Relaxed structures: Al0.3125Ga0.6875As0.5P0.5/GaAs0.8125P0.1875 on GaAs(001)

Each layer is strained to the substrate's lattice, and an alloy is one quasirandom cell.

Bulk Al0.3125Ga0.6875As0.5P0.5, strained in its (001) plane (5 Al, 8 As, 11 Ga and 8 P atoms), relaxed in r2SCAN+rVV10:
32
Lattice="7.9917 0 0 0 7.9917 0 0 0 10.91" pbc="T T T"
Ga 0.05 4 0.636
Ga 3.946 4.049 0.681
Ga 3.991 7.94 0.72
Al 0.005 7.987 0.678
P 1.984 4.011 2.026
As 6.008 4.009 2.029
P 1.986 7.975 2.02
P 6.007 7.976 2.015
Al 1.996 1.992 3.316
Al 5.995 1.942 3.361
Ga 1.951 5.997 3.363
Al 6.044 6.048 3.403
As 0.015 1.983 4.75
As 3.98 1.983 4.748
P 0.014 6.01 4.748
As 3.983 6.008 4.749
Al 0.004 4.047 6.088
Ga 3.992 3.997 6.142
Ga 0.051 7.942 6.14
Ga 3.94 7.989 6.186
As 1.981 4.011 7.526
As 6.011 4.013 7.523
P 1.981 7.977 7.528
As 6.006 7.977 7.525
Ga 1.948 1.95 8.867
Ga 6.046 1.999 8.913
Ga 1.996 6.043 8.913
Ga 5.994 5.995 8.959
As 3.981 1.985 10.25
P 3.981 6.009 10.249
P 0.018 1.985 10.256
P 0.014 6.006 10.253

A superlattice of the two layers (9 Al, 32 As, 39 Ga and 16 P atoms), relaxed in r2SCAN:
96
Lattice="7.9917 0 0 0 7.9917 0 0 0 33.083" pbc="T T T"
Ga 0.042 4 0.665
Ga 3.955 4.052 0.666
Ga 3.991 7.937 0.685
Al 0.004 7.985 0.702
P 1.996 4.011 2.021
As 5.996 4.01 2.043
P 2 7.974 2.013
P 5.993 7.974 2.012
Al 2.005 1.992 3.311
Al 5.987 1.939 3.361
Ga 1.96 5.996 3.36
Al 6.036 6.05 3.404
As 0.016 1.981 4.735
P 0.015 6.011 4.737
As 3.98 1.981 4.751
As 3.984 6.009 4.754
Al 0.005 4.046 6.076
Ga 3.993 3.996 6.141
Ga 0.052 7.94 6.132
Ga 3.939 7.99 6.187
As 1.979 4.01 7.517
As 6.014 4.013 7.515
P 1.979 7.977 7.521
As 6.008 7.977 7.519
Ga 1.946 1.949 8.857
Ga 6.048 1.999 8.905
Ga 1.995 6.043 8.903
Ga 5.996 5.995 8.952
P 0.018 1.983 10.244
As 3.98 1.985 10.239
P 0.016 6.007 10.243
P 3.98 6.01 10.241
Ga 0.053 3.999 11.53
Ga 3.941 4.05 11.579
Ga 3.991 7.942 11.622
Al 0.006 7.987 11.577
P 1.979 4.01 12.923
As 6.01 4.008 12.91
P 1.982 7.978 12.92
P 6.012 7.977 12.915
Al 1.991 1.995 14.215
Al 6.001 1.953 14.244
Ga 1.942 5.996 14.261
Al 6.053 6.036 14.286
As 0.007 1.991 15.647
As 3.988 1.992 15.623
P 0.007 6.002 15.645
As 3.992 5.999 15.62
Ga 0.001 4.048 17.011
Ga 3.995 4 17.024
Ga 0.011 7.94 17.026
Ga 3.984 7.988 17.038
As 1.997 4.013 18.432
As 5.995 4.015 18.43
As 5.995 7.973 18.432
As 1.997 7.974 18.451
Ga 1.987 2.002 19.822
Ga 6.004 1.998 19.815
Ga 2.04 5.99 19.876
Ga 5.951 5.994 19.871
As 3.997 2 21.21
As 7.99 2 21.246
P 3.997 5.993 21.228
As 7.99 5.992 21.249
Ga 3.997 4.038 22.583
Ga 3.996 7.95 22.581
Ga 7.99 3.998 22.659
Ga -0.001 7.991 22.656
As 2.024 4.001 24.031
As 5.967 4.001 24.031
As 2.024 7.987 24.03
As 5.967 7.987 24.03
Ga 2.055 1.998 25.44
Ga 5.937 1.999 25.438
Ga 2.049 5.994 25.447
Ga 5.942 5.993 25.445
P 3.997 1.999 26.806
As 7.99 1.999 26.804
P 3.997 5.993 26.806
As 7.99 5.993 26.802
Ga 4 0 28.124
Ga 3.996 3.996 28.127
Ga 0 4.003 28.213
Ga 7.988 7.985 28.209
As 2.026 4.003 29.58
As 5.966 4.003 29.583
As 2.025 7.984 29.566
As 5.967 7.985 29.585
Ga 2.016 1.991 30.965
Ga 5.976 2.001 30.982
Ga 2.056 6.001 30.999
Ga 5.935 5.991 31.013
As 0.009 1.987 32.363
As 3.987 1.994 32.403
As 0.007 6.003 32.356
P 3.988 5.998 32.384
